Relaxed point defects in Li2In2BeMg5Te10 (P1)

Each is one defect in a periodic cell, named by the atoms that it adds and removes. Nearby atoms may have rearranged, and its site needn't be the most stable one. Unless it was free, the lattice is the bulk crystal's, which may come from another functional.

In in place of one Mg atom (Be6In13Li12Mg29Te60, charge +1), relaxed in r2SCAN+rVV10:
120
Lattice="3.166 -6.9978 -14.1839 -3.1708 -14.0992 7.2106 -12.7054 7.0643 -7.1602" pbc="T T T"
Te -4.883 -3.687 -17.73
Mg -9.583 1.428 -17.122
Be -6.388 -5.61 -17.038
Te -11.064 -7.654 -16.301
Te -7.877 -0.611 -16.336
In -9.391 -2.828 -15.611
In -3.211 -2.753 -15.644
Te -7.718 -5.007 -15.042
Te -1.609 -4.912 -14.909
Li -3.274 -6.951 -14.177
Li -9.478 -6.941 -14.219
Te -11.117 -2.037 -13.55
Te -1.572 -9.075 -13.512
Te -4.738 -1.975 -13.462
Te -7.926 -9.021 -13.405
Mg -6.182 -4.248 -12.793
Mg 0.032 -4.216 -12.779
Mg -9.484 2.818 -12.834
Mg -9.368 -11.306 -12.744
In -3.157 -11.264 -12.735
Te 1.642 -6.325 -12.151
Te -7.865 0.723 -12.193
Te -11.041 -6.315 -12.133
Te -4.531 -6.274 -11.862
Te -7.722 -13.334 -11.824
Mg -9.534 -1.28 -11.382
Mg -12.718 -8.315 -11.331
Mg -6.256 -8.341 -11.299
Mg 0.011 -8.324 -11.288
Mg -9.429 -15.444 -11.241
Te -11.099 -10.533 -10.657
Te 1.625 -10.532 -10.656
Te -7.915 -3.493 -10.697
Te -11.225 3.335 -10.66
Te -1.7 -3.704 -10.607
Te -4.889 -10.722 -10.539
Mg -6.399 1.404 -10.006
Be -6.396 -12.738 -9.886
Mg -0.018 -12.634 -9.868
Mg -9.572 -5.625 -9.946
Be -3.205 -5.625 -9.919
Te -11.228 -0.473 -9.284
Te -4.89 -14.575 -9.184
Te -7.867 -7.677 -9.163
Te -1.701 -7.499 -9.237
Te -4.694 -0.632 -9.219
In -9.403 -9.897 -8.477
In -6.216 -2.852 -8.522
In -12.716 -2.739 -8.542
In 0.125 -16.94 -8.412
In -3.147 -9.763 -8.449
Te -7.692 -12.056 -7.901
Te -4.539 -5.024 -7.928
Te -11.148 -4.914 -7.789
Te 1.568 -4.918 -7.801
Te -7.967 2.114 -7.847
Te -1.621 -11.97 -7.738
Li -9.453 -14 -7.058
Li -12.771 -6.994 -7.055
Li -6.289 -6.957 -7.09
Li -0.057 -6.985 -7.052
Li -9.596 0.044 -7.103
Li -3.253 -14.046 -7.002
Te -11.107 -9.102 -6.398
Te -7.931 -2.06 -6.446
Te -11.083 5.041 -6.405
Te -1.586 -16.143 -6.342
Te -4.743 -9.038 -6.301
Te -1.554 -1.997 -6.349
Mg -2.981 -4.281 -5.698
Mg -9.482 -4.232 -5.679
Mg -12.503 2.762 -5.729
Mg -6.319 2.787 -5.723
Mg -6.167 -11.332 -5.631
Mg 0.051 -11.282 -5.607
Te -4.69 0.705 -5.075
Te -7.876 -6.329 -5.008
Te -10.884 0.731 -4.788
Te -4.533 -13.35 -4.696
Te -14.059 -6.304 -4.739
Te -1.36 -6.308 -4.745
Mg -6.364 -1.297 -4.288
Mg -9.541 -8.351 -4.224
Mg -3.052 -8.416 -4.174
Mg -12.585 -1.373 -4.225
Mg -6.234 -15.454 -4.12
Te -4.738 -3.511 -3.597
Te -7.913 -10.557 -3.547
Te -11.219 -3.731 -3.493
Te -1.7 -10.767 -3.448
Mg -6.35 -5.668 -2.868
Mg -3.221 1.395 -2.898
Be -3.196 -12.705 -2.761
Be -12.726 -5.665 -2.802
Be -0.012 -5.669 -2.817
Te -8.044 -0.485 -2.175
Te -1.7 -14.573 -2.076
Te -4.693 -7.712 -2.053
Te -11.225 -7.535 -2.126
Te -1.523 -0.652 -2.1
In -3.007 -2.906 -1.452
In -6.217 -9.941 -1.365
In -12.706 -9.811 -1.38
In -9.572 -2.711 -1.433
In -3.179 -16.844 -1.328
Te -4.531 -12.098 -0.768
Te -1.346 -5.061 -0.813
Te -14.06 -5.048 -0.813
Te -7.985 -4.947 -0.708
Li -15.806 -6.988 0.02
Li -3.091 -6.998 -0.017
Li -6.281 -14.034 0.063
Li -9.611 -7.054 0.07
Te -7.931 -9.134 0.707
Te -1.557 -9.064 0.816
Mg -2.987 -11.349 1.473
Te -4.682 -6.394 2.107
Mg -6.412 -8.424 2.906
Mg -3.051 -15.48 2.987
Te -4.721 -10.57 3.571

Mg in place of one Li atom (Be6In12Li11Mg31Te60, charge +1), relaxed in r2SCAN+rVV10:
120
Lattice="3.166 -6.9978 -14.1839 -3.1708 -14.0992 7.2106 -12.7054 7.0643 -7.1602" pbc="T T T"
Te -4.882 -3.685 -17.727
Be -6.386 -5.617 -17.034
Te -11.042 -7.638 -16.291
Te -7.879 -0.617 -16.329
In -9.4 -2.837 -15.604
Te -7.715 -5.005 -15.041
Te -1.637 -4.896 -14.913
Li -3.267 -6.969 -14.174
Li -9.465 -6.939 -14.207
Te -1.596 -9.07 -13.505
Te -11.119 -2.031 -13.548
Te -4.74 -1.975 -13.46
Te -7.912 -9.012 -13.423
Mg -6.174 -4.256 -12.79
Mg -9.321 -11.275 -12.701
Mg -3.151 -11.263 -12.73
Te -7.872 0.727 -12.183
Te -11.045 -6.302 -12.141
Te 1.625 -6.281 -12.097
Te -4.539 -6.284 -11.859
Te -7.707 -13.324 -11.814
Mg -9.538 -1.281 -11.38
Mg -6.24 -8.388 -11.285
Mg -0.042 -8.362 -11.318
Mg -12.709 -8.297 -11.325
Mg -9.388 -15.417 -11.197
Te -7.913 -3.488 -10.701
Te -11.234 3.329 -10.671
Te -4.879 -10.738 -10.56
Te -11.083 -10.509 -10.647
Te 1.617 -10.526 -10.644
Te -1.706 -3.702 -10.609
Mg -9.57 -5.621 -9.957
Mg -6.391 1.41 -10.007
Be -6.375 -12.672 -9.869
Mg -0.059 -12.66 -9.906
Mg -12.701 -12.635 -9.862
Be -3.207 -5.64 -9.922
Te -11.233 -0.477 -9.284
Te -4.881 -14.549 -9.191
Te -7.868 -7.663 -9.172
Te -1.708 -7.512 -9.237
Te -4.698 -0.633 -9.214
In -9.378 -9.881 -8.454
In -3.194 -9.784 -8.487
In -6.222 -2.855 -8.517
In -12.716 -2.749 -8.544
In 0.083 -16.873 -8.441
In -6.376 -16.807 -8.443
Te -7.712 -12.062 -7.88
Te -4.538 -5.025 -7.931
Te -11.136 -4.914 -7.796
Te 1.551 -4.919 -7.802
Te -7.967 2.113 -7.838
Te -1.613 -11.951 -7.747
Li -12.762 -6.987 -7.061
Li -6.284 -6.963 -7.097
Li -0.074 -6.995 -7.056
Li -9.601 0.037 -7.106
Li -9.459 -14 -7.044
Li -3.255 -14.012 -7.008
Te -11.11 -9.096 -6.393
Te -7.933 -2.059 -6.439
Te -1.567 -2.002 -6.359
Te -11.038 4.979 -6.392
Te -1.591 -16.122 -6.333
Te -4.734 -9.034 -6.301
Mg -2.994 -4.289 -5.688
Mg -9.486 -4.237 -5.674
Mg -12.558 2.715 -5.705
Mg -3.182 -18.266 -5.595
Mg -12.649 -11.283 -5.638
Mg -6.169 -11.313 -5.632
Mg 0.037 -11.275 -5.619
Te -4.689 0.703 -5.068
Te -7.866 -6.325 -5.026
Te -10.883 0.73 -4.789
Te -4.539 -13.342 -4.694
Te -14.067 -6.3 -4.746
Te -1.363 -6.31 -4.744
Mg -6.369 -1.299 -4.27
Mg -3.063 -8.419 -4.17
Mg -9.523 -8.342 -4.234
Mg -12.586 -1.382 -4.228
Mg -6.24 -15.442 -4.12
Te -4.734 -3.51 -3.591
Te -7.912 -10.55 -3.538
Te -11.229 -3.729 -3.489
Te -1.702 -10.767 -3.448
Mg -3.247 1.441 -2.894
Be -3.201 -12.698 -2.76
Be -12.713 -5.675 -2.831
Mg -6.393 -5.657 -2.842
Be -0.023 -5.679 -2.814
Te -1.555 -0.679 -2.158
Te -8.057 -0.493 -2.171
Te -1.7 -14.567 -2.073
Te -4.693 -7.696 -2.056
Te -11.22 -7.526 -2.122
In -6.215 -9.916 -1.358
In -12.673 -9.822 -1.442
In -3.079 -2.934 -1.379
In -9.53 -2.769 -1.423
In -3.182 -16.835 -1.336
Te -4.537 -12.088 -0.768
Te -1.354 -5.062 -0.815
Te -14.048 -4.987 -0.815
Te -7.954 -4.938 -0.682
Mg -15.807 -7.003 0.018
Li -3.114 -7.002 0.018
Li -6.284 -14.023 0.062
Li -9.58 -7.012 0.06
Te -7.931 -9.124 0.716
Te -1.55 -9.061 0.808
Mg -9.476 -11.296 1.494
Mg -2.989 -11.335 1.46
Te -4.685 -6.35 2.09
Mg -3.031 -15.491 2.936
Mg -6.372 -8.347 2.882
Te -4.733 -10.566 3.56

Li in place of one Be atom (Be5In12Li13Mg30Te60, charge -1), relaxed in r2SCAN+rVV10:
120
Lattice="3.166 -6.9978 -14.1839 -3.1708 -14.0992 7.2106 -12.7054 7.0643 -7.1602" pbc="T T T"
Te -4.877 -3.704 -17.715
Mg -9.526 1.435 -17.124
Be -6.374 -5.626 -17.042
Te -7.853 -0.636 -16.355
Te -11.059 -7.65 -16.289
In -9.389 -2.839 -15.648
Te -7.718 -5.017 -15.048
Te -1.598 -5.008 -14.889
Li -9.46 -6.965 -14.213
Li -3.26 -7.024 -14.16
Te -11.106 -2.055 -13.566
Te -1.543 -9.093 -13.521
Te -4.708 -1.994 -13.504
Te -7.916 -9.039 -13.41
Mg -9.351 -11.353 -12.768
Mg -6.166 -4.233 -12.815
Mg -3.105 -11.246 -12.73
Te -7.907 0.707 -12.158
Te -11.044 -6.31 -12.14
Te 1.684 -6.314 -12.135
Te -7.81 -13.439 -12.026
Te -4.534 -6.24 -11.868
Mg -9.562 -1.306 -11.378
Mg -9.434 -15.467 -11.311
Mg -6.218 -8.359 -11.297
Mg -12.678 -8.348 -11.326
Mg 0.003 -8.313 -11.338
Te 1.604 -10.544 -10.659
Te -7.914 -3.498 -10.708
Te -11.231 3.317 -10.666
Te -4.778 -10.61 -10.615
Te -11.05 -10.528 -10.637
Te -1.687 -3.688 -10.63
Mg -9.558 -5.645 -9.959
Mg -6.401 1.41 -10.002
Li -6.396 -12.714 -9.895
Mg -0.065 -12.673 -9.904
Be -3.178 -5.624 -9.936
Te -11.24 -0.484 -9.282
Te -7.88 -7.685 -9.174
Te -1.65 -7.459 -9.229
Te -4.696 -0.642 -9.234
Te -4.747 -14.727 -9.139
In -3.158 -9.731 -8.535
In -6.216 -2.864 -8.527
In -12.72 -2.756 -8.545
In -6.288 -16.897 -8.448
In 0.125 -16.942 -8.436
In -9.403 -9.898 -8.401
Te -4.529 -5.03 -7.943
Te -1.626 -11.938 -7.755
Te -11.131 -4.919 -7.805
Te 1.592 -4.92 -7.812
Te -7.966 2.118 -7.837
Te -7.83 -12.041 -7.713
Li -12.786 -6.972 -7.075
Li -6.282 -6.979 -7.111
Li -9.596 0.04 -7.104
Li -9.494 -14.028 -7.016
Li -3.223 -14.049 -6.994
Li -0.034 -6.985 -7.049
Te -11.168 -9.059 -6.384
Te -7.93 -2.073 -6.448
Te -1.547 -2.016 -6.372
Te -11.146 4.981 -6.429
Te -1.55 -16.156 -6.328
Te -4.715 -9.041 -6.324
Mg -2.989 -4.291 -5.696
Mg -9.487 -4.249 -5.669
Mg -12.551 2.715 -5.736
Mg -6.315 2.808 -5.707
Mg -3.116 -18.332 -5.59
Mg -12.654 -11.275 -5.622
Mg -6.204 -11.294 -5.619
Mg 0.035 -11.292 -5.643
Te -4.691 0.7 -5.079
Te -7.864 -6.342 -5.029
Te -14.058 -6.317 -4.763
Te -1.363 -6.322 -4.752
Te -10.89 0.714 -4.789
Te -4.546 -13.33 -4.701
Mg -6.36 -1.308 -4.274
Mg -6.24 -15.448 -4.157
Mg -9.548 -8.353 -4.245
Mg -3.071 -8.429 -4.192
Mg -12.59 -1.386 -4.21
Te -4.724 -3.518 -3.604
Te -1.696 -10.775 -3.457
Te -7.916 -10.54 -3.502
Te -11.219 -3.733 -3.494
Mg -3.207 1.369 -2.891
Be -3.202 -12.709 -2.772
Be -12.734 -5.665 -2.821
Mg -6.382 -5.655 -2.847
Be -0.028 -5.677 -2.816
Te -11.247 -7.553 -2.168
Te -8.054 -0.514 -2.175
Te -1.694 -14.576 -2.094
Te -4.688 -7.71 -2.066
Te -1.493 -0.676 -2.133
In -12.718 -9.813 -1.38
In -3.019 -2.888 -1.42
In -9.531 -2.785 -1.407
In -3.165 -16.854 -1.348
In -6.217 -9.921 -1.329
Te -4.524 -12.097 -0.772
Te -1.376 -5.085 -0.832
Te -14.074 -5.046 -0.838
Te -7.928 -4.944 -0.682
Li -15.805 -6.995 0.005
Li -9.582 -7.041 -0.023
Li -3.12 -7.012 0.019
Li -6.279 -14.038 0.055
Te -7.918 -9.124 0.738
Te -1.55 -9.073 0.81
Mg -2.977 -11.361 1.466
Te -4.686 -6.379 2.092
Mg -6.328 -8.417 2.918
Mg -3.041 -15.494 2.965
Te -4.698 -10.622 3.553

Mg in place of one In atom (Be6In11Li12Mg31Te60, charge -1), relaxed in r2SCAN+rVV10:
120
Lattice="3.166 -6.9978 -14.1839 -3.1708 -14.0992 7.2106 -12.7054 7.0643 -7.1602" pbc="T T T"
Te -4.891 -3.689 -17.727
Mg -9.532 1.382 -17.117
Be -6.396 -5.638 -16.992
Te -11.05 -7.636 -16.282
Te -7.91 -0.65 -16.313
Mg -9.414 -2.847 -15.624
Te -7.72 -4.983 -15.057
Te -1.62 -4.891 -14.916
Li -3.255 -6.967 -14.177
Li -9.426 -6.912 -14.215
Te -11.114 -2.053 -13.574
Te -1.602 -9.076 -13.519
Te -4.749 -1.978 -13.464
Te -7.918 -9.032 -13.417
Mg -6.203 -4.286 -12.853
Mg 0.04 -4.227 -12.79
Mg -9.497 2.805 -12.842
Mg -9.348 -11.309 -12.738
Mg -3.139 -11.263 -12.741
Te -7.881 0.717 -12.178
Te -11.057 -6.306 -12.148
Te 1.648 -6.313 -12.14
Te -4.543 -6.281 -11.859
Te -7.708 -13.333 -11.814
Mg -9.6 -1.293 -11.43
Mg -6.239 -8.389 -11.294
Mg 0.016 -8.372 -11.348
Mg -12.713 -8.311 -11.343
Mg -9.447 -15.406 -11.174
Te -11.099 -10.523 -10.659
Te -7.919 -3.485 -10.723
Te -11.229 3.333 -10.659
Te -4.875 -10.74 -10.565
Te 1.623 -10.525 -10.641
Te -1.704 -3.708 -10.618
Mg -9.571 -5.62 -9.976
Mg -6.409 1.404 -10.007
Be -6.379 -12.677 -9.877
Mg -0.025 -12.625 -9.941
Be -3.195 -5.654 -9.93
Te -1.689 -7.517 -9.25
Te -11.235 -0.469 -9.274
Te -4.889 -14.557 -9.188
Te -7.878 -7.673 -9.176
Te -4.702 -0.639 -9.226
In -9.399 -9.899 -8.479
In -3.165 -9.788 -8.501
In -6.229 -2.87 -8.541
In -12.72 -2.742 -8.546
In 0.143 -16.926 -8.425
In -6.387 -16.825 -8.449
Te -7.712 -12.062 -7.879
Te -4.532 -5.029 -7.936
Te -1.608 -11.972 -7.757
Te -11.139 -4.918 -7.805
Te 1.563 -4.94 -7.813
Te -7.964 2.117 -7.841
Li -9.495 -14.008 -7.084
Li -12.77 -6.994 -7.06
Li -6.284 -6.971 -7.104
Li -9.597 0.042 -7.095
Li -3.243 -14.031 -7.014
Li -0.055 -7.035 -7.028
Te -7.927 -2.074 -6.45
Te -1.583 -16.143 -6.351
Te -11.112 -9.108 -6.396
Te -1.554 -2.005 -6.362
Te -11.078 5.033 -6.375
Te -4.724 -9.042 -6.313
Mg -2.999 -4.28 -5.687
Mg -9.491 -4.241 -5.674
Mg -12.549 2.764 -5.679
Mg -6.325 2.793 -5.702
Mg -6.168 -11.315 -5.641
Mg 0.059 -11.236 -5.639
Te -4.689 0.7 -5.073
Te -7.871 -6.339 -5.025
Te -10.877 0.728 -4.786
Te -4.543 -13.349 -4.698
Te -14.066 -6.308 -4.743
Te -1.377 -6.3 -4.74
Mg -6.356 -1.318 -4.278
Mg -3.059 -8.422 -4.177
Mg -9.544 -8.348 -4.225
Mg -12.585 -1.363 -4.212
Mg -6.245 -15.462 -4.137
Te -4.73 -3.52 -3.589
Te -1.703 -10.775 -3.451
Te -7.912 -10.556 -3.54
Te -11.223 -3.725 -3.495
Mg -3.218 1.389 -2.886
Be -3.203 -12.705 -2.762
Be -12.724 -5.661 -2.805
Mg -6.391 -5.651 -2.842
Be -0.031 -5.665 -2.806
Te -8.031 -0.52 -2.187
Te -1.706 -14.579 -2.08
Te -4.697 -7.705 -2.06
Te -11.232 -7.543 -2.126
Te -1.522 -0.663 -2.107
In -6.223 -9.923 -1.351
In -12.725 -9.809 -1.361
In -3.043 -2.887 -1.391
In -9.528 -2.767 -1.42
In -3.174 -16.864 -1.338
Te -4.54 -12.095 -0.765
Te -14.059 -5.048 -0.811
Te -1.351 -5.047 -0.809
Te -7.961 -4.953 -0.683
Li -15.807 -6.998 0.026
Li -3.108 -6.99 0.017
Li -6.288 -14.039 0.059
Li -9.595 -7.023 0.059
Te -7.935 -9.135 0.726
Te -1.553 -9.068 0.815
Mg -2.995 -11.342 1.48
Te -4.702 -6.372 2.091
Mg -6.367 -8.368 2.9
Mg -3.062 -15.484 2.988
Te -4.729 -10.575 3.578

Li in place of one Mg atom (Be6In12Li13Mg29Te60, charge -1), relaxed in r2SCAN+rVV10:
120
Lattice="3.166 -6.9978 -14.1839 -3.1708 -14.0992 7.2106 -12.7054 7.0643 -7.1602" pbc="T T T"
Te -4.885 -3.679 -17.721
Mg -9.561 1.45 -17.124
Be -6.384 -5.623 -17.029
Te -11.058 -7.647 -16.29
Te -7.879 -0.611 -16.335
In -9.39 -2.844 -15.63
Te -7.714 -5.012 -15.031
Te -1.619 -4.914 -14.912
Li -9.455 -6.986 -14.204
Li -3.283 -6.962 -14.134
Te -11.112 -2.04 -13.559
Te -1.607 -9.09 -13.496
Te -4.751 -1.978 -13.466
Te -7.881 -8.992 -13.367
Mg -9.316 -11.248 -12.762
Mg -6.134 -4.302 -12.768
Mg 0.032 -4.226 -12.787
Mg -3.189 -11.264 -12.701
Te -7.875 0.726 -12.186
Te -11.049 -6.305 -12.138
Te 1.654 -6.32 -12.136
Te -7.719 -13.319 -11.811
Te -4.548 -6.31 -11.835
Mg -9.538 -1.291 -11.386
Li -6.2 -8.401 -11.311
Mg -12.699 -8.328 -11.338
Mg -0.033 -8.319 -11.329
Mg -9.409 -15.419 -11.24
Te 1.608 -10.531 -10.656
Te -7.921 -3.493 -10.704
Te -11.226 3.334 -10.665
Te -4.933 -10.731 -10.583
Te -11.074 -10.527 -10.649
Te -1.701 -3.703 -10.614
Be -3.218 -5.652 -9.953
Mg -6.392 1.408 -10.007
Be -6.356 -12.662 -9.878
Mg -0.059 -12.667 -9.909
Mg -9.538 -5.676 -9.948
Te -7.813 -7.682 -9.252
Te -11.234 -0.476 -9.288
Te -4.88 -14.562 -9.191
Te -1.72 -7.527 -9.23
Te -4.701 -0.641 -9.218
In -3.24 -9.808 -8.553
In -9.34 -9.829 -8.491
In -6.227 -2.871 -8.522
In -12.713 -2.754 -8.543
In 0.135 -16.937 -8.418
In -6.361 -16.827 -8.433
Te -7.723 -12.06 -7.889
Te -4.538 -5.031 -7.93
Te -1.62 -11.949 -7.753
Te -11.133 -4.923 -7.806
Te 1.561 -4.924 -7.802
Te -7.962 2.123 -7.846
Li -9.458 -13.997 -7.054
Li -12.76 -6.998 -7.052
Li -6.316 -6.983 -7.137
Li -0.075 -7.002 -7.068
Li -9.598 0.047 -7.103
Li -3.24 -14.029 -7.013
Te -11.101 -9.109 -6.405
Te -7.936 -2.063 -6.441
Te -1.556 -2.007 -6.355
Te -11.083 5.04 -6.398
Te -1.584 -16.146 -6.345
Te -4.734 -9.04 -6.32
Mg -6.175 -11.314 -5.657
Mg -3.007 -4.283 -5.69
Mg -9.489 -4.243 -5.67
Mg -12.525 2.762 -5.724
Mg -6.315 2.8 -5.709
Mg -12.652 -11.273 -5.636
Mg 0.037 -11.287 -5.635
Te -4.695 0.701 -5.069
Te -7.864 -6.336 -5.029
Te -10.891 0.733 -4.789
Te -4.543 -13.343 -4.698
Te -14.07 -6.309 -4.745
Te -1.365 -6.309 -4.748
Mg -6.377 -1.302 -4.259
Mg -3.073 -8.421 -4.194
Mg -9.544 -8.339 -4.238
Mg -12.588 -1.382 -4.215
Mg -6.242 -15.457 -4.132
Te -4.738 -3.512 -3.587
Te -1.702 -10.766 -3.454
Te -7.912 -10.55 -3.544
Te -11.222 -3.728 -3.5
Mg -3.217 1.39 -2.885
Be -3.198 -12.705 -2.764
Be -12.729 -5.654 -2.81
Be -0.026 -5.665 -2.813
Mg -6.407 -5.644 -2.837
Te -8.062 -0.504 -2.167
Te -1.693 -14.573 -2.077
Te -4.695 -7.695 -2.067
Te -11.227 -7.53 -2.127
Te -1.524 -0.666 -2.102
In -6.22 -9.915 -1.357
In -12.71 -9.801 -1.382
In -3.06 -2.881 -1.384
In -9.585 -2.751 -1.375
In -3.183 -16.845 -1.344
Te -4.534 -12.087 -0.767
Te -14.057 -5.046 -0.811
Te -1.357 -5.049 -0.817
Te -7.966 -4.928 -0.69
Li -15.809 -6.984 0.019
Li -3.109 -6.991 0.009
Li -6.284 -14.033 0.065
Li -9.589 -7 0.061
Te -7.932 -9.123 0.722
Te -1.554 -9.063 0.806
Mg -2.992 -11.34 1.482
Te -4.687 -6.354 2.08
Mg -6.355 -8.357 2.895
Mg -3.065 -15.479 2.99
Te -4.729 -10.573 3.577
